Relaxed surfaces of KGe5Ni10 (P4/m)

Miller indices refer to the conventional cell with roughly a = 8.0 Å, c = 14.6 Å. A slab's termination, or an adsorbate's site, needn't be the most stable one. Unless it was free, the lattice is the bulk crystal's, which may come from another functional.

A (001) slab with OH added as an adsorbate (Ge20HK4Ni40O), relaxed in RPBE with the first 57 atoms held:
66
Lattice="8.1305 0 0 0 8.1305 0 0 0 30.8147" pbc="T T F"
K 1.765 3.058 6.974
K 6.366 5.072 6.974
Ge 2.48 0.693 9.046
Ge 7.259 2.389 8.998
Ge 4.065 4.065 9.049
Ge 0.871 5.742 8.998
Ge 5.651 7.437 9.046
Ni 0 4.065 10.537
Ni 6.497 0.836 10.637
Ni 0.805 1.612 10.551
Ni 3.24 2.424 10.578
Ni 5.696 3.262 10.598
Ni 2.435 4.869 10.598
Ni 4.89 5.706 10.578
Ni 7.326 6.518 10.551
Ni 1.633 7.295 10.637
Ni 4.065 0 10.668
Ge 0 0 12.328
Ge 4.87 1.645 12.342
Ge 1.615 3.245 12.311
Ge 6.515 4.886 12.311
Ge 3.26 6.485 12.342
Ni 2.41 0.838 12.416
Ni 7.342 2.466 12.421
Ni 4.065 4.065 12.413
Ni 0.788 5.664 12.421
Ni 5.721 7.293 12.416
Ni 4.065 0 14.124
Ni 6.503 0.814 14.136
Ni 1.627 7.317 14.136
Ni 0.814 1.627 14.178
Ni 3.253 2.439 14.162
Ni 5.691 3.253 14.152
Ni 0 4.065 14.19
Ni 2.439 4.877 14.152
Ni 4.877 5.691 14.162
Ni 7.317 6.503 14.178
Ni 2.466 0.788 15.894
Ni 7.293 2.41 15.899
Ni 4.065 4.065 15.902
Ni 0.838 5.721 15.899
Ni 5.664 7.342 15.894
Ge 0 0 15.987
Ge 4.886 1.615 16.004
Ge 1.645 3.26 15.973
Ge 6.485 4.87 15.973
Ge 3.245 6.515 16.004
Ni 0 4.065 17.646
Ni 0.836 1.633 17.677
Ni 3.262 2.435 17.716
Ni 5.706 3.24 17.737
Ni 2.424 4.89 17.737
Ni 4.869 5.696 17.716
Ni 7.295 6.497 17.677
Ni 4.065 0 17.778
Ni 6.518 0.805 17.764
Ni 1.612 7.326 17.764
Ge 2.405 0.853 19.17
Ge 7.429 2.479 19.28
Ge 4.069 4.073 19.267
Ge 0.697 5.646 19.278
Ge 5.742 7.265 19.324
O 2.456 0.883 21.139
H 1.634 1.352 21.372
K 5.05 1.776 21.38
K 3.054 6.361 21.385

A (001) slab with OH added as an adsorbate (Ge20HK4Ni40O), relaxed in RPBE with the first 57 atoms held:
66
Lattice="8.1305 0 0 0 8.1305 0 0 0 30.8147" pbc="T T F"
K 1.765 3.058 6.974
K 6.366 5.072 6.974
Ge 2.48 0.693 9.046
Ge 7.259 2.389 8.998
Ge 4.065 4.065 9.049
Ge 0.871 5.742 8.998
Ge 5.651 7.437 9.046
Ni 0 4.065 10.537
Ni 6.497 0.836 10.637
Ni 0.805 1.612 10.551
Ni 3.24 2.424 10.578
Ni 5.696 3.262 10.598
Ni 2.435 4.869 10.598
Ni 4.89 5.706 10.578
Ni 7.326 6.518 10.551
Ni 1.633 7.295 10.637
Ni 4.065 0 10.668
Ge 0 0 12.328
Ge 4.87 1.645 12.342
Ge 1.615 3.245 12.311
Ge 6.515 4.886 12.311
Ge 3.26 6.485 12.342
Ni 2.41 0.838 12.416
Ni 7.342 2.466 12.421
Ni 4.065 4.065 12.413
Ni 0.788 5.664 12.421
Ni 5.721 7.293 12.416
Ni 4.065 0 14.124
Ni 6.503 0.814 14.136
Ni 1.627 7.317 14.136
Ni 0.814 1.627 14.178
Ni 3.253 2.439 14.162
Ni 5.691 3.253 14.152
Ni 0 4.065 14.19
Ni 2.439 4.877 14.152
Ni 4.877 5.691 14.162
Ni 7.317 6.503 14.178
Ni 2.466 0.788 15.894
Ni 7.293 2.41 15.899
Ni 4.065 4.065 15.902
Ni 0.838 5.721 15.899
Ni 5.664 7.342 15.894
Ge 0 0 15.987
Ge 4.886 1.615 16.004
Ge 1.645 3.26 15.973
Ge 6.485 4.87 15.973
Ge 3.245 6.515 16.004
Ni 0 4.065 17.646
Ni 0.836 1.633 17.677
Ni 3.262 2.435 17.716
Ni 5.706 3.24 17.737
Ni 2.424 4.89 17.737
Ni 4.869 5.696 17.716
Ni 7.295 6.497 17.677
Ni 4.065 0 17.778
Ni 6.518 0.805 17.764
Ni 1.612 7.326 17.764
Ge 0.722 5.665 19.152
Ge 2.383 0.865 19.324
Ge 7.437 2.472 19.275
Ge 4.067 4.069 19.266
Ge 5.735 7.265 19.31
O 0.689 5.517 21.053
H 0.263 4.652 21.201
K 5.059 1.756 21.33
K 3.141 6.371 21.412

A (001) slab with H2O added as an adsorbate (Ge20H2K4Ni40O), relaxed in RPBE with the first 57 atoms held:
67
Lattice="8.1305 0 0 0 8.1305 0 0 0 30.8147" pbc="T T F"
K 1.765 3.058 6.974
K 6.366 5.072 6.974
Ge 2.48 0.693 9.046
Ge 7.259 2.389 8.998
Ge 4.065 4.065 9.049
Ge 0.871 5.742 8.998
Ge 5.651 7.437 9.046
Ni 0 4.065 10.537
Ni 6.497 0.836 10.637
Ni 0.805 1.612 10.551
Ni 3.24 2.424 10.578
Ni 5.696 3.262 10.598
Ni 2.435 4.869 10.598
Ni 4.89 5.706 10.578
Ni 7.326 6.518 10.551
Ni 1.633 7.295 10.637
Ni 4.065 0 10.668
Ge 0 0 12.328
Ge 4.87 1.645 12.342
Ge 1.615 3.245 12.311
Ge 6.515 4.886 12.311
Ge 3.26 6.485 12.342
Ni 2.41 0.838 12.416
Ni 7.342 2.466 12.421
Ni 4.065 4.065 12.413
Ni 0.788 5.664 12.421
Ni 5.721 7.293 12.416
Ni 4.065 0 14.124
Ni 6.503 0.814 14.136
Ni 1.627 7.317 14.136
Ni 0.814 1.627 14.178
Ni 3.253 2.439 14.162
Ni 5.691 3.253 14.152
Ni 0 4.065 14.19
Ni 2.439 4.877 14.152
Ni 4.877 5.691 14.162
Ni 7.317 6.503 14.178
Ni 2.466 0.788 15.894
Ni 7.293 2.41 15.899
Ni 4.065 4.065 15.902
Ni 0.838 5.721 15.899
Ni 5.664 7.342 15.894
Ge 0 0 15.987
Ge 4.886 1.615 16.004
Ge 1.645 3.26 15.973
Ge 6.485 4.87 15.973
Ge 3.245 6.515 16.004
Ni 0 4.065 17.646
Ni 0.836 1.633 17.677
Ni 3.262 2.435 17.716
Ni 5.706 3.24 17.737
Ni 2.424 4.89 17.737
Ni 4.869 5.696 17.716
Ni 7.295 6.497 17.677
Ni 4.065 0 17.778
Ni 6.518 0.805 17.764
Ni 1.612 7.326 17.764
Ge 2.393 0.866 19.315
Ge 7.427 2.476 19.273
Ge 4.063 4.072 19.267
Ge 0.694 5.652 19.273
Ge 5.748 7.259 19.305
K 5.051 1.796 21.425
K 3.019 6.369 21.427
H 5.779 7.164 21.699
O 5.499 7.298 22.664
H 6.225 6.903 23.176

A (001) slab with H2O added as an adsorbate (Ge20H2K4Ni40O), relaxed in RPBE with the first 57 atoms held:
67
Lattice="8.1305 0 0 0 8.1305 0 0 0 30.8147" pbc="T T F"
K 1.765 3.058 6.974
K 6.366 5.072 6.974
Ge 2.48 0.693 9.046
Ge 7.259 2.389 8.998
Ge 4.065 4.065 9.049
Ge 0.871 5.742 8.998
Ge 5.651 7.437 9.046
Ni 0 4.065 10.537
Ni 6.497 0.836 10.637
Ni 0.805 1.612 10.551
Ni 3.24 2.424 10.578
Ni 5.696 3.262 10.598
Ni 2.435 4.869 10.598
Ni 4.89 5.706 10.578
Ni 7.326 6.518 10.551
Ni 1.633 7.295 10.637
Ni 4.065 0 10.668
Ge 0 0 12.328
Ge 4.87 1.645 12.342
Ge 1.615 3.245 12.311
Ge 6.515 4.886 12.311
Ge 3.26 6.485 12.342
Ni 2.41 0.838 12.416
Ni 7.342 2.466 12.421
Ni 4.065 4.065 12.413
Ni 0.788 5.664 12.421
Ni 5.721 7.293 12.416
Ni 4.065 0 14.124
Ni 6.503 0.814 14.136
Ni 1.627 7.317 14.136
Ni 0.814 1.627 14.178
Ni 3.253 2.439 14.162
Ni 5.691 3.253 14.152
Ni 0 4.065 14.19
Ni 2.439 4.877 14.152
Ni 4.877 5.691 14.162
Ni 7.317 6.503 14.178
Ni 2.466 0.788 15.894
Ni 7.293 2.41 15.899
Ni 4.065 4.065 15.902
Ni 0.838 5.721 15.899
Ni 5.664 7.342 15.894
Ge 0 0 15.987
Ge 4.886 1.615 16.004
Ge 1.645 3.26 15.973
Ge 6.485 4.87 15.973
Ge 3.245 6.515 16.004
Ni 0 4.065 17.646
Ni 0.836 1.633 17.677
Ni 3.262 2.435 17.716
Ni 5.706 3.24 17.737
Ni 2.424 4.89 17.737
Ni 4.869 5.696 17.716
Ni 7.295 6.497 17.677
Ni 4.065 0 17.778
Ni 6.518 0.805 17.764
Ni 1.612 7.326 17.764
Ge 2.401 0.874 19.313
Ge 7.436 2.482 19.27
Ge 4.064 4.07 19.275
Ge 0.697 5.643 19.264
Ge 5.732 7.255 19.321
K 5.118 1.749 21.389
K 2.977 6.365 21.46
H 0.79 0.445 21.658
H 8.098 7.301 21.69
O 0.5 7.874 22.28
